Relaxed point defects in Ba2ScInSe4Te (Cmc21)

Each is one defect in a periodic cell, named by the atoms that it adds and removes. Nearby atoms may have rearranged, and its site needn't be the most stable one. Unless it was free, the lattice is the bulk crystal's, which may come from another functional.

One Se vacancy (Ba12In6Sc6Se23Te6, charge +2), loosely relaxed in r2SCAN+rVV10:
53
Lattice="-6.3406 -9.2934 0 6.3406 -9.2934 0 0 0 13.6102" pbc="T T T"
Se 2.028 -3.934 0.445
Se -2.011 -3.932 0.453
Se 0.009 -13.159 0.844
Se -2.112 -10.483 1.782
Se 2.158 -10.482 1.788
Se 0.018 -1.068 1.773
Sc -2.392 -13.246 2.126
Sc 2.414 -13.247 2.133
Sc 0.016 -3.81 2.289
Te -0.009 -6.757 2.433
Te -4.216 -6.745 2.503
Te 4.201 -6.741 2.509
In 0.019 -9.537 2.947
In -4.202 -10.017 3.26
In 4.244 -10.049 3.272
Se -2.096 -3.506 4.084
Se 2.121 -3.497 4.077
Ba -0.004 -16.149 5.269
Ba -2.103 -6.796 5.269
Ba 2.095 -6.791 5.264
Se 0.002 -9.422 5.475
Se -4.232 -9.242 5.665
Se 4.238 -9.242 5.664
Ba 0.007 -2.275 6.611
Ba -2.157 -11.479 6.72
Ba 2.164 -11.479 6.716
Se -2.101 -14.66 7.285
Se 2.087 -14.658 7.284
Se -0.007 -5.432 7.339
Se -0.008 -17.523 8.564
Se -2.134 -8.236 8.569
Se 2.114 -8.234 8.565
Sc -0.012 -14.693 9.052
Sc -2.133 -5.409 9.067
Sc 2.11 -5.409 9.069
Te -4.226 -11.874 9.312
Te 0.012 -11.855 9.314
Te 4.244 -11.872 9.311
In -4.248 -8.451 10.083
In 4.229 -8.455 10.078
In -0.008 -8.441 10.069
Se -2.115 -15.084 10.906
Se 2.097 -15.083 10.908
Se -0.009 -5.806 10.905
Ba -2.086 -11.839 12.03
Ba 2.098 -11.838 12.035
Ba 0.005 -2.484 11.972
Se -4.226 -9.374 12.447
Se 0.001 -9.389 12.432
Se 4.226 -9.373 12.443
Ba -2.119 -7.098 13.32
Ba 2.112 -7.099 13.326
Ba -0.005 -16.32 13.41

One Se vacancy (Ba12In6Sc6Se23Te6, charge -2), relaxed in r2SCAN+rVV10:
53
Lattice="-6.3406 -9.2934 0 6.3406 -9.2934 0 0 0 13.6102" pbc="T T T"
Se 0.003 -13.179 0.547
Se -2.115 -3.922 0.543
Se 2.107 -3.88 0.56
Se -2.103 -10.395 1.793
Se 2.133 -10.382 1.782
Se 0.018 -1.094 1.79
Sc -2.105 -13.205 2.273
Sc 2.123 -13.215 2.254
Sc -0.001 -3.926 2.271
Te -4.223 -6.779 2.463
Te -0.024 -6.765 2.471
Te 4.2 -6.764 2.467
In 0.02 -10.15 3.278
In -4.221 -10.098 3.306
In 4.249 -10.075 3.271
Se 0.001 -12.816 4.137
Se -2.122 -3.495 4.124
Se 2.135 -3.509 4.146
Ba 0.002 -16.032 5.198
Ba -2.12 -6.761 5.287
Ba 2.113 -6.774 5.283
Se -0.005 -9.247 5.642
Se -4.26 -9.228 5.707
Se 4.26 -9.23 5.673
Ba -2.112 -11.551 6.623
Ba 2.123 -11.542 6.623
Ba 0.013 -2.303 6.601
Se 0.014 -5.404 7.336
Se -2.029 -14.761 7.37
Se 2.03 -14.728 7.362
Se -2.046 -8.15 8.541
Se 2.188 -8.166 8.614
Sc -2.158 -5.475 9.11
Sc 2.144 -5.474 9.124
Sc -0.036 -14.638 9.226
Te -4.217 -11.916 9.262
Te 4.248 -11.868 9.263
Te -0.001 -11.83 9.279
In -4.689 -8.649 9.517
In 4.676 -8.471 9.939
In 0.036 -8.361 10.011
Se 2.073 -15.021 10.921
Se -0.018 -5.74 10.949
Se -2.147 -14.929 11
Ba 2.132 -11.792 11.998
Ba -2.154 -11.733 12.02
Ba -0.002 -2.437 12.04
Se -4.263 -9.299 12.224
Se 0.003 -9.335 12.382
Se 4.169 -9.359 12.503
Ba -0.009 -16.392 13.303
Ba -2.175 -7.094 13.284
Ba 2.117 -7.053 13.327

One Se vacancy (Ba12In6Sc6Se23Te6, charge -1, atomic moments summing to 0.7 μB), relaxed in r2SCAN+rVV10:
53
Lattice="-6.3406 -9.2934 0 6.3406 -9.2934 0 0 0 13.6102" pbc="T T T"
Se 0.005 -13.168 0.537
Se -2.11 -3.903 0.538
Se 2.116 -3.898 0.543
Se -2.113 -10.386 1.786
Se 2.138 -10.383 1.786
Se 0.018 -1.101 1.79
Sc -2.102 -13.203 2.261
Sc 2.123 -13.207 2.258
Sc 0.003 -3.931 2.268
Te -4.219 -6.77 2.46
Te -0.011 -6.774 2.467
Te 4.199 -6.768 2.461
In -4.223 -10.09 3.292
In 0.012 -10.108 3.266
In 4.253 -10.075 3.28
Se 0.008 -12.797 4.121
Se -2.119 -3.509 4.121
Se 2.133 -3.512 4.126
Ba -0.002 -16.02 5.179
Ba -2.129 -6.769 5.277
Ba 2.114 -6.777 5.273
Se -0.003 -9.242 5.648
Se -4.269 -9.233 5.689
Se 4.27 -9.23 5.681
Ba -2.117 -11.554 6.593
Ba 2.123 -11.545 6.597
Ba 0.004 -2.348 6.55
Se -2.037 -14.752 7.365
Se 2.019 -14.741 7.373
Se -0.001 -5.448 7.361
Se -2.174 -8.172 8.611
Se 2.174 -8.192 8.622
Sc 2.152 -5.452 9.113
Sc -2.171 -5.447 9.119
Sc -0.017 -14.568 9.192
Te -4.231 -11.873 9.25
Te 4.253 -11.858 9.25
Te 0.001 -11.783 9.264
In -4.672 -8.584 9.801
In 4.65 -8.532 9.865
In -0.006 -8.384 10.021
Se 2.072 -15.007 10.934
Se -0.007 -5.756 10.938
Se -2.096 -15.008 10.954
Ba -2.137 -11.772 12.008
Ba 2.141 -11.774 12.001
Ba 0.003 -2.483 12.039
Se -4.24 -9.326 12.34
Se -0.006 -9.345 12.393
Se 4.228 -9.332 12.381
Ba -0.003 -16.364 13.344
Ba -2.148 -7.071 13.31
Ba 2.128 -7.069 13.322

One Te vacancy (Ba12In6Sc6Se24Te5, charge +2), relaxed in r2SCAN+rVV10:
53
Lattice="-6.3406 -9.2934 0 6.3406 -9.2934 0 0 0 13.6102" pbc="T T T"
Se 0.017 -13.202 0.613
Se -2.076 -3.935 0.605
Se 2.108 -3.945 0.605
Se -2.083 -10.453 1.824
Se 2.14 -10.446 1.825
Se 0.034 -1.157 1.802
Sc -2.1 -13.184 2.376
Sc 2.146 -13.173 2.375
Te -4.221 -6.801 2.412
Te -0.019 -6.813 2.443
Te 4.199 -6.806 2.414
Sc 0.025 -3.868 2.386
In -4.205 -9.619 3.102
In 0.027 -9.626 3.123
In 4.268 -9.634 3.105
Se 0.021 -12.895 4.128
Se -2.087 -3.589 4.156
Se 2.125 -3.6 4.155
Ba -0.003 -16.034 5.208
Ba -2.124 -6.715 5.292
Ba 2.115 -6.72 5.285
Se -4.231 -9.222 5.618
Se 0.003 -9.23 5.648
Se 4.248 -9.219 5.617
Ba -2.125 -11.565 6.277
Ba 2.157 -11.55 6.292
Ba 0.014 -2.281 6.472
Se -2.01 -14.624 7.417
Se 1.982 -14.603 7.408
Se -0.008 -5.39 7.469
Se 2.121 -8.156 8.547
Se -0.013 -17.681 8.567
Se -2.158 -8.125 8.553
Sc -0.011 -15.128 9.142
Sc -2.273 -5.387 9.117
Sc 2.216 -5.416 9.104
Te -4.021 -11.798 9.219
Te 4.089 -11.777 9.227
In -4.187 -8.979 9.948
In 4.162 -8.912 9.982
In -0.017 -8.151 10.02
Se -2.077 -15.048 10.928
Se 2.035 -14.996 10.936
Se -0.008 -5.673 10.984
Ba 0.014 -2.535 12.106
Ba -2.146 -11.902 12.203
Ba 2.168 -11.889 12.198
Se -0.006 -9.465 12.172
Se -4.224 -9.363 12.443
Se 4.232 -9.371 12.464
Ba -0.005 -16.322 13.294
Ba -2.109 -7.066 13.297
Ba 2.091 -7.082 13.311

One Te vacancy (Ba12In6Sc6Se24Te5, charge +1, atomic moments summing to 0.6 μB), relaxed in r2SCAN+rVV10:
53
Lattice="-6.3406 -9.2934 0 6.3406 -9.2934 0 0 0 13.6102" pbc="T T T"
Se 0.017 -13.203 0.609
Se -2.073 -3.936 0.604
Se 2.107 -3.944 0.604
Se -2.085 -10.454 1.821
Se 2.138 -10.448 1.823
Se 0.031 -1.157 1.8
Sc -2.102 -13.182 2.374
Sc 2.144 -13.174 2.373
Te -4.223 -6.801 2.411
Te -0.019 -6.816 2.44
Te 4.198 -6.804 2.414
Sc 0.023 -3.866 2.383
In -4.207 -9.624 3.108
In 0.024 -9.634 3.128
In 4.266 -9.632 3.106
Se 0.021 -12.889 4.133
Se -2.084 -3.584 4.158
Se 2.123 -3.591 4.159
Ba -0.002 -16.02 5.222
Ba -2.124 -6.701 5.305
Ba 2.114 -6.705 5.3
Se -4.23 -9.22 5.626
Se 4.249 -9.216 5.621
Se 0.003 -9.232 5.653
Ba -2.129 -11.574 6.281
Ba 2.162 -11.558 6.292
Ba 0.013 -2.282 6.485
Se -2.011 -14.627 7.406
Se 1.987 -14.602 7.399
Se -0.008 -5.387 7.448
Se 2.115 -8.164 8.541
Se -2.153 -8.134 8.542
Se -0.014 -17.68 8.556
Sc -0.009 -15.125 9.136
Sc -2.261 -5.394 9.117
Sc 2.213 -5.418 9.106
Te -4.021 -11.798 9.223
Te 4.079 -11.78 9.234
In -4.189 -8.966 9.947
In 4.164 -8.906 9.983
In -0.018 -8.152 10.013
Se -2.075 -15.046 10.933
Se 2.039 -15.001 10.941
Se -0.005 -5.67 10.988
Ba 0.014 -2.543 12.104
Ba -2.145 -11.913 12.206
Ba 2.17 -11.902 12.205
Se -0.004 -9.47 12.175
Se -4.222 -9.371 12.452
Se 4.231 -9.378 12.477
Ba -0.006 -16.316 13.277
Ba -2.111 -7.059 13.281
Ba 2.093 -7.073 13.292

One Ba vacancy (Ba11In6Sc6Se24Te6, charge -2), loosely relaxed in r2SCAN+rVV10:
53
Lattice="-6.3406 -9.2934 0 6.3406 -9.2934 0 0 0 13.6102" pbc="T T T"
Se 0.012 -13.13 0.629
Se -2.096 -3.913 0.564
Se 2.122 -3.916 0.561
Se -2.111 -10.436 1.804
Se 2.17 -10.429 1.806
Se 0.032 -1.245 1.813
Sc -2.127 -13.194 2.307
Sc 2.16 -13.187 2.304
Te -0.011 -6.863 2.404
Te -4.373 -6.78 2.397
Te 4.324 -6.785 2.425
Sc 0.021 -3.966 2.398
In -4.24 -9.564 3.051
In 4.304 -9.582 3.059
In 0.027 -10.097 3.259
Se -2.111 -3.604 4.136
Se 2.136 -3.609 4.144
Se 0.014 -12.792 4.169
Ba -2.135 -6.759 5.169
Ba 2.118 -6.768 5.181
Ba -0.005 -16.054 5.263
Se -4.238 -9.261 5.587
Se 4.246 -9.262 5.592
Se -0.002 -9.232 5.648
Ba -2.132 -11.566 6.539
Ba 2.144 -11.563 6.545
Ba 0.008 -2.327 6.465
Se -2.113 -14.722 7.304
Se 2.099 -14.72 7.303
Se -0.01 -5.472 7.308
Se -0.008 -17.524 8.596
Se -2.153 -8.256 8.588
Se 2.135 -8.258 8.585
Sc -2.137 -5.408 9.045
Sc 2.106 -5.409 9.047
Sc -0.017 -14.711 9.083
Te -4.234 -11.882 9.238
Te 4.26 -11.88 9.238
Te 0.008 -11.875 9.253
In -0.008 -8.418 10.063
In -4.266 -8.384 10.161
In 4.248 -8.391 10.156
Se -2.173 -15.054 10.862
Se 2.151 -15.051 10.866
Se -0.009 -5.791 10.911
Ba -2.098 -11.857 12.039
Ba 2.119 -11.849 12.038
Ba 0.009 -2.53 12.042
Se -4.235 -9.413 12.449
Se 4.249 -9.408 12.449
Se 0.003 -9.344 12.422
Ba -2.246 -7.059 13.367
Ba 2.241 -7.064 13.369

One Sc vacancy (Ba12In6Sc5Se24Te6, charge -3), loosely relaxed in r2SCAN+rVV10:
53
Lattice="-6.3406 -9.2934 0 6.3406 -9.2934 0 0 0 13.6102" pbc="T T T"
Se 0.008 -13.152 0.538
Se -2.107 -3.865 0.53
Se 2.125 -3.863 0.53
Se 0.018 -1.05 1.724
Se -2.094 -10.365 1.773
Se 2.127 -10.359 1.775
Sc 0.014 -3.881 2.25
Sc -2.124 -13.21 2.26
Sc 2.151 -13.204 2.26
Te -0.011 -6.713 2.45
Te -4.278 -6.734 2.489
Te 4.261 -6.741 2.487
In 0.014 -10.19 3.293
In -4.232 -10.093 3.254
In 4.265 -10.092 3.253
Se 0.011 -12.814 4.124
Se -2.088 -3.472 4.091
Se 2.109 -3.472 4.088
Ba -2.096 -6.77 5.229
Ba 2.087 -6.768 5.224
Ba -0.003 -15.938 5.584
Se 0.002 -9.268 5.646
Se -4.219 -9.227 5.624
Se 4.228 -9.225 5.622
Ba -2.138 -11.6 6.634
Ba 2.149 -11.593 6.635
Ba 0.007 -2.202 6.683
Se -2.357 -14.699 7.302
Se 2.348 -14.697 7.312
Se -0.001 -5.376 7.293
Se -0.005 -17.75 8.533
Se -2.101 -8.205 8.579
Se 2.093 -8.211 8.583
Sc -2.031 -5.412 9.109
Sc 2.03 -5.412 9.107
Te -4.202 -11.859 9.281
Te 0.009 -11.934 9.251
Te 4.22 -11.858 9.281
In -0.006 -9.218 9.797
In 4.269 -8.161 10.047
In -4.28 -8.146 10.042
Se -2.296 -15.029 11.045
Se -0.003 -5.708 10.962
Se 2.29 -15.024 11.053
Ba 0.007 -2.514 11.949
Ba -2.118 -11.831 11.976
Ba 2.131 -11.824 11.982
Se -4.227 -9.33 12.345
Se -0.002 -9.372 12.376
Se 4.229 -9.332 12.357
Ba -0.002 -16.296 13.297
Ba -2.086 -7.058 13.318
Ba 2.078 -7.056 13.317

One Sc vacancy (Ba12In6Sc5Se24Te6, charge -2, atomic moments summing to 0.6 μB), loosely relaxed in r2SCAN+rVV10:
53
Lattice="-6.3406 -9.2934 0 6.3406 -9.2934 0 0 0 13.6102" pbc="T T T"
Se -2.104 -3.876 0.544
Se 2.122 -3.873 0.539
Se 0.006 -13.155 0.55
Se 0.016 -1.052 1.723
Se -2.097 -10.362 1.771
Se 2.127 -10.358 1.772
Sc -2.127 -13.202 2.266
Sc 2.151 -13.196 2.267
Sc 0.017 -3.877 2.259
Te -0.011 -6.717 2.447
Te -4.282 -6.733 2.494
Te 4.268 -6.737 2.493
In -4.234 -10.078 3.247
In 4.264 -10.077 3.246
In 0.012 -10.167 3.284
Se 0.008 -12.803 4.121
Se -2.086 -3.466 4.091
Se 2.109 -3.465 4.091
Ba -2.097 -6.762 5.217
Ba 2.09 -6.76 5.213
Ba -0.001 -15.928 5.585
Se -0.001 -9.258 5.644
Se -4.222 -9.218 5.623
Se 4.23 -9.215 5.62
Ba 2.149 -11.584 6.542
Ba -2.14 -11.594 6.557
Ba 0.005 -2.201 6.609
Se -2.365 -14.682 7.318
Se 2.361 -14.678 7.328
Se -0.002 -5.369 7.294
Se -0.006 -17.769 8.524
Se -2.107 -8.24 8.572
Se 2.098 -8.243 8.575
Sc -2.019 -5.47 9.112
Sc 2.02 -5.466 9.108
Te 0.024 -11.969 9.245
Te -4.207 -11.876 9.278
Te 4.209 -11.872 9.275
In -0.006 -9.21 9.805
In -4.289 -8.138 10.041
In 4.278 -8.143 10.045
Se -2.31 -15.018 11.045
Se 2.306 -15.017 11.049
Se -0.002 -5.707 10.965
Ba -2.119 -11.826 12.043
Ba 0.008 -2.517 12.019
Ba 2.136 -11.818 12.06
Se -4.23 -9.327 12.339
Se 4.233 -9.326 12.345
Se -0.001 -9.372 12.373
Ba -0.002 -16.289 13.303
Ba -2.085 -7.061 13.331
Ba 2.079 -7.058 13.331

One In vacancy (Ba12In5Sc6Se24Te6, charge -3), relaxed in r2SCAN+rVV10:
53
Lattice="-6.3406 -9.2934 0 6.3406 -9.2934 0 0 0 13.6102" pbc="T T T"
Se 0.006 -13.191 0.515
Se -2.094 -3.937 0.498
Se 2.101 -3.939 0.498
Se 0.012 -1.05 1.713
Se -2.025 -10.392 1.83
Se 2.046 -10.383 1.844
Sc 0.009 -3.896 2.226
Sc -2.013 -13.036 2.354
Sc 2.028 -13.031 2.351
Te -4.22 -6.684 2.468
Te -0.005 -6.695 2.483
Te 4.205 -6.686 2.465
In -4.159 -10.157 3.154
In 4.184 -10.153 3.157
Se -2.089 -3.512 4.102
Se 2.107 -3.514 4.107
Se 0.005 -12.914 4.18
Ba -0.002 -16.036 5.169
Ba -2.073 -6.89 5.192
Ba 2.069 -6.891 5.194
Se -4.276 -9.252 5.556
Se 4.281 -9.25 5.561
Se 0.004 -9.193 5.796
Ba -2.044 -11.47 6.456
Ba 2.056 -11.475 6.453
Ba 0.003 -2.253 6.55
Se -2.131 -14.7 7.335
Se 2.118 -14.703 7.335
Se -0.005 -5.389 7.324
Se -2.163 -8.243 8.548
Se 2.141 -8.241 8.547
Se -0.014 -17.492 8.573
Sc -2.117 -5.395 9.047
Sc 2.097 -5.397 9.047
Sc -0.007 -14.664 9.058
Te -4.189 -11.858 9.255
Te 4.208 -11.86 9.257
Te 0.01 -11.841 9.301
In -0.012 -8.529 9.985
In -4.244 -8.381 10.091
In 4.219 -8.378 10.093
Se -2.109 -15.055 10.94
Se 2.101 -15.057 10.942
Se -0.009 -5.851 10.891
Ba 0.004 -2.581 12.007
Ba -2.129 -11.808 12.115
Ba 2.139 -11.809 12.11
Se -4.263 -9.363 12.421
Se 0 -9.367 12.385
Se 4.261 -9.362 12.422
Ba -0.001 -16.347 13.462
Ba -2.109 -7.125 13.488
Ba 2.101 -7.125 13.485

One In vacancy (Ba12In5Sc6Se24Te6, charge -2, atomic moments summing to 0.6 μB), relaxed in r2SCAN+rVV10:
53
Lattice="-6.3406 -9.2934 0 6.3406 -9.2934 0 0 0 13.6102" pbc="T T T"
Se 0.005 -13.2 0.521
Se -2.086 -3.953 0.511
Se 2.107 -3.937 0.51
Se 0.011 -1.032 1.723
Se -2.027 -10.357 1.841
Se 2.053 -10.369 1.835
Sc 0.012 -3.85 2.222
Sc -2.013 -12.986 2.352
Sc 2.021 -12.994 2.351
Te -4.224 -6.678 2.458
Te -0.005 -6.696 2.481
Te 4.199 -6.664 2.465
In -4.161 -10.165 3.172
In 4.181 -10.175 3.172
Se -2.09 -3.526 4.107
Se 2.103 -3.52 4.109
Se 0.002 -12.915 4.178
Ba 0 -16.038 5.215
Ba -2.082 -6.885 5.229
Ba 2.08 -6.889 5.244
Se -4.27 -9.251 5.565
Se 4.28 -9.253 5.562
Se 0.008 -9.196 5.778
Ba -2.045 -11.481 6.461
Ba 2.058 -11.49 6.46
Ba 0.004 -2.251 6.555
Se -2.13 -14.698 7.343
Se 2.117 -14.704 7.342
Se -0.009 -5.393 7.331
Se 2.132 -8.244 8.545
Se -0.018 -17.497 8.569
Se -2.162 -8.24 8.552
Sc -0.01 -14.677 9.058
Sc -2.113 -5.404 9.054
Sc 2.091 -5.404 9.053
Te -4.18 -11.861 9.25
Te 4.209 -11.864 9.259
Te 0.017 -11.845 9.298
In -0.014 -8.546 9.988
In -4.25 -8.384 10.085
In 4.215 -8.391 10.086
Se -2.113 -15.063 10.936
Se 2.097 -15.061 10.943
Se -0.01 -5.852 10.891
Ba 0.007 -2.584 12.005
Ba -2.122 -11.813 12.105
Ba 2.143 -11.818 12.111
Se -4.261 -9.369 12.414
Se 0.005 -9.374 12.389
Se 4.261 -9.368 12.418
Ba -0.002 -16.35 13.403
Ba -2.111 -7.13 13.42
Ba 2.104 -7.117 13.41

One interstitial Se atom (Ba12In6Sc6Se25Te6, charge -2), loosely relaxed in r2SCAN+rVV10:
55
Lattice="-6.3406 -9.2934 0 6.3406 -9.2934 0 0 0 13.6102" pbc="T T T"
Se -2.117 -3.937 0.394
Se 2.092 -3.97 0.534
Se 0.012 -13.256 0.56
Se 2.141 -10.304 1.613
Se -0.023 -0.983 1.567
Se -2.108 -10.487 1.856
Sc 2.228 -13.14 2.22
Sc -0.11 -3.841 2.206
Sc -2.148 -13.283 2.349
Te 4.219 -6.954 2.271
Te -4.214 -6.787 2.429
Te -0.03 -6.769 2.436
In 4.246 -9.918 3.102
In 0.085 -10.067 3.227
In -4.317 -9.969 3.204
Se -2.11 -3.447 4.042
Se 1.538 -3.194 4.025
Se 0.568 -12.58 4.078
Se -2.168 -13.816 4.814
Ba 0.002 -15.952 5.151
Ba -2.116 -6.683 5.176
Ba 2.1 -6.722 5.155
Se -4.21 -9.153 5.639
Se -0.02 -9.185 5.628
Se 4.243 -9.188 5.554
Ba 2.168 -11.469 6.615
Ba -0.029 -2.17 6.61
Ba -2.11 -11.46 6.683
Se 2.112 -14.687 7.36
Se 0 -5.392 7.352
Se -2.108 -14.917 7.7
Se 0.01 -17.543 8.588
Se 2.079 -8.257 8.582
Se -2.122 -8.249 8.551
Sc 0.05 -14.756 9.147
Sc 2.058 -5.467 9.135
Sc -2.119 -5.429 9.081
Te -4.218 -11.872 9.314
Te 0.013 -11.871 9.313
Te 4.243 -11.91 9.318
In -4.216 -8.668 10.042
In -0.033 -8.646 10.047
In 4.213 -8.356 10.074
Se 2.142 -15.187 10.931
Se -0.033 -5.889 10.927
Se -2.125 -15.12 11.101
Ba 2.09 -11.896 12.032
Ba 0.023 -2.594 12.028
Ba -2.106 -11.935 12.128
Se 4.217 -9.435 12.349
Se -4.186 -9.445 12.449
Se -0.041 -9.444 12.445
Ba 0.022 -16.422 13.351
Ba -2.115 -7.108 13.375
Ba 2.076 -7.131 13.361

One interstitial Te atom (Ba12In6Sc6Se24Te7, charge -2), loosely relaxed in r2SCAN+rVV10:
55
Lattice="-6.3406 -9.2934 0 6.3406 -9.2934 0 0 0 13.6102" pbc="T T T"
Se 0.184 -13.288 0.312
Se -2.114 -3.957 0.413
Se 2.217 -3.909 0.644
Se -1.964 -10.035 1.334
Se 1.975 -10.372 1.812
Se 0.019 -1.157 1.777
Sc -1.739 -13.362 2.034
Sc 2.22 -13.154 2.176
Sc -0.106 -3.984 2.253
Te 4.3 -6.851 2.419
Te -4.196 -6.824 2.423
Te 0 -6.827 2.365
In -4.06 -9.761 3.034
In 4.176 -10.145 3.18
In -0.362 -10.504 3.372
Se 0.359 -13.124 4.019
Te -2.85 -12.083 4.146
Se -2.311 -3.473 4.065
Se 0.894 -3.968 4.533
Ba 2.12 -6.747 5.147
Ba 0.005 -16.058 5.234
Ba -2.016 -6.644 5.177
Se 0.097 -9.209 5.577
Se 4.222 -9.226 5.573
Se -4.197 -9.064 5.622
Ba 2.13 -11.557 6.511
Ba 0.023 -2.024 6.761
Ba -2.032 -11.079 7.115
Se -2.091 -14.506 7.329
Se 2.144 -14.674 7.365
Se -0.011 -5.394 7.507
Se 2.156 -8.17 8.504
Se -0.013 -17.477 8.551
Se -2.092 -8.106 8.614
Sc -0.014 -14.656 9.057
Sc 2.166 -5.372 9.065
Sc -2.112 -5.332 9.112
Te 4.239 -11.783 9.335
Te 0.174 -11.871 9.396
Te -4.256 -11.838 9.44
In 0.076 -8.274 10.05
In 4.223 -8.47 10.058
In -4.243 -8.37 10.075
Se -2.085 -15.089 10.923
Se 2.115 -15.065 10.94
Se 0.05 -5.718 10.996
Ba -2.055 -11.813 12.08
Ba 2.209 -11.734 12.07
Ba 0.06 -2.531 12.167
Se 0.086 -9.327 12.322
Se -4.177 -9.371 12.394
Se 4.277 -9.336 12.438
Ba -2.057 -7.086 13.34
Ba 0.066 -16.431 13.354
Ba 2.138 -7.038 13.414

One interstitial Ba atom (Ba13In6Sc6Se24Te6, charge +2), relaxed in r2SCAN+rVV10:
55
Lattice="-6.3406 -9.2934 0 6.3406 -9.2934 0 0 0 13.6102" pbc="T T T"
Se -2.106 -4.004 0.433
Se -0.013 -13.285 0.464
Se 2.142 -4 0.46
Se -2.095 -10.667 1.688
Se 2.175 -10.53 1.709
Se -0.02 -1.253 1.713
Sc -2.112 -13.407 2.19
Sc 2.11 -13.241 2.169
Sc 0.029 -3.965 2.173
Te -4.263 -6.897 2.307
Te -0.001 -6.914 2.316
Te 4.218 -6.982 2.472
In -4.193 -9.706 2.855
In 0.004 -9.743 2.88
In 4.249 -10.054 3.202
Se 0.105 -13.127 3.97
Se 2.029 -3.857 3.976
Se -2.104 -3.626 3.982
Ba -2.127 -6.679 4.969
Ba 0.039 -16.245 5.178
Ba 2.055 -6.958 5.183
Se -4.185 -9.458 5.395
Se -0.055 -9.456 5.415
Se 4.23 -9.388 5.646
Ba -2.104 -12.207 5.916
Ba 2.103 -11.755 6.368
Ba 0.018 -2.477 6.361
Se -2.125 -14.987 7.258
Se 2.203 -14.947 7.327
Se -0.126 -5.663 7.345
Ba -2.137 -9.403 7.724
Se 0.015 -17.618 8.482
Se 2.08 -8.328 8.481
Sc -0.084 -14.775 9.019
Te -4.144 -11.877 9.032
Te -0.083 -11.87 9.036
Sc 2.159 -5.484 9.027
Sc -2.149 -5.285 9.031
Te 4.238 -11.81 9.147
In 4.217 -8.664 9.927
Se -2.123 -7.701 10.089
In -4.63 -8.416 10.381
In 0.383 -8.419 10.375
Se -2.124 -15.182 10.806
Se 1.783 -15.008 10.955
Se 0.322 -5.723 10.975
Ba -2.111 -11.895 11.942
Ba 2.104 -11.918 11.936
Ba 0.018 -2.626 11.941
Se 4.226 -9.469 12.319
Se -4.336 -9.502 12.616
Se 0.099 -9.508 12.609
Ba -0.108 -16.417 13.326
Ba -2.123 -7.121 13.255
Ba 2.202 -7.138 13.34

One interstitial Sc atom (Ba12In6Sc7Se24Te6, charge +3), relaxed in r2SCAN+rVV10:
55
Lattice="-6.3406 -9.2934 0 6.3406 -9.2934 0 0 0 13.6102" pbc="T T T"
Se 0.043 -13.201 0.478
Se 2.078 -3.911 0.466
Se -2.106 -3.947 0.559
Se -2.101 -10.278 1.621
Se 2.147 -10.409 1.774
Se -0.012 -1.117 1.774
Sc -2.112 -12.96 1.908
Sc 2.157 -13.17 2.24
Sc -0.014 -3.879 2.239
Te -4.267 -6.769 2.461
Te 0.005 -6.772 2.462
Te 4.217 -6.564 2.68
In -4.201 -9.659 3.044
In -0.004 -9.666 3.05
In 4.237 -10.289 3.324
Se -0.033 -12.789 4.076
Se -2.103 -3.598 4.119
Se 2.158 -3.487 4.077
Sc -2.11 -14.003 4.755
Ba -2.12 -6.777 5.272
Ba 0.168 -16.35 5.375
Ba 1.931 -7.051 5.375
Se -4.15 -9.344 5.558
Se -0.081 -9.348 5.562
Se 4.225 -9.306 5.644
Ba 2.098 -11.603 6.577
Ba 0.016 -2.306 6.58
Ba -2.119 -11.282 6.959
Se -2.117 -14.669 7.221
Se 2.126 -14.74 7.358
Se -0.03 -5.444 7.358
Se -0.004 -17.554 8.575
Se 2.096 -8.256 8.571
Se -2.126 -8.236 8.6
Sc 0.095 -14.755 9.145
Sc 1.992 -5.462 9.15
Sc -2.127 -5.397 9.093
Te -4.317 -11.932 9.326
Te 0.096 -11.928 9.32
Te 4.231 -11.845 9.256
In 4.215 -8.581 10.054
In -4.246 -8.459 10.097
In -0.002 -8.464 10.092
Se -2.123 -15.134 10.825
Se 2.116 -15.101 10.953
Se -0.026 -5.81 10.952
Ba -2.111 -11.829 11.896
Ba 2.154 -11.823 12.019
Ba -0.04 -2.527 12.018
Se -4.256 -9.398 12.441
Se 0.019 -9.399 12.438
Se 4.22 -9.375 12.462
Ba -2.121 -7.115 13.34
Ba -0.037 -16.38 13.35
Ba 2.127 -7.089 13.353

One interstitial In atom (Ba12In7Sc6Se24Te6, charge +3), loosely relaxed in r2SCAN+rVV10:
55
Lattice="-6.3406 -9.2934 0 6.3406 -9.2934 0 0 0 13.6102" pbc="T T T"
Se 0.022 -13.194 0.45
Se 2.099 -3.907 0.437
Se -2.105 -3.944 0.556
Se -2.102 -10.253 1.625
Se 2.142 -10.43 1.798
Se -0.005 -1.136 1.797
Sc -2.113 -12.964 1.904
Sc 2.155 -13.222 2.232
Sc -0.012 -3.933 2.233
Te -4.29 -6.797 2.473
Te 0.032 -6.801 2.476
Te 4.221 -6.602 2.641
In -4.187 -9.763 3.117
In -0.022 -9.778 3.123
In 4.238 -10.296 3.326
Se -0.018 -12.667 4.072
Se -2.106 -3.605 4.096
Se 2.138 -3.37 4.057
In -2.111 -14.003 4.717
Ba -2.122 -6.765 5.238
Ba 0.157 -16.356 5.366
Ba 1.941 -7.05 5.366
Se -4.129 -9.312 5.615
Se -0.096 -9.313 5.617
Se 4.223 -9.302 5.648
Ba 2.102 -11.585 6.588
Ba 0.016 -2.287 6.59
Ba -2.116 -11.305 6.956
Se -2.12 -14.669 7.194
Se 2.128 -14.733 7.346
Se -0.038 -5.434 7.344
Se 0.002 -17.547 8.568
Se -2.131 -8.232 8.599
Se 2.084 -8.244 8.567
Sc 0.153 -14.74 9.139
Sc -2.129 -5.382 9.09
Sc 1.926 -5.444 9.145
Te -4.316 -11.914 9.324
Te 0.109 -11.915 9.328
Te 4.232 -11.83 9.266
In 4.213 -8.553 10.049
In -4.247 -8.502 10.089
In -0.012 -8.497 10.084
Se -2.127 -15.109 10.732
Se 2.128 -15.106 10.941
Se -0.043 -5.81 10.943
Ba -2.114 -11.829 11.886
Ba 2.167 -11.81 12.038
Ba -0.048 -2.509 12.035
Se 0.018 -9.396 12.443
Se -4.255 -9.393 12.45
Se 4.22 -9.333 12.468
Ba -0.02 -16.349 13.341
Ba -2.121 -7.121 13.377
Ba 2.114 -7.064 13.351
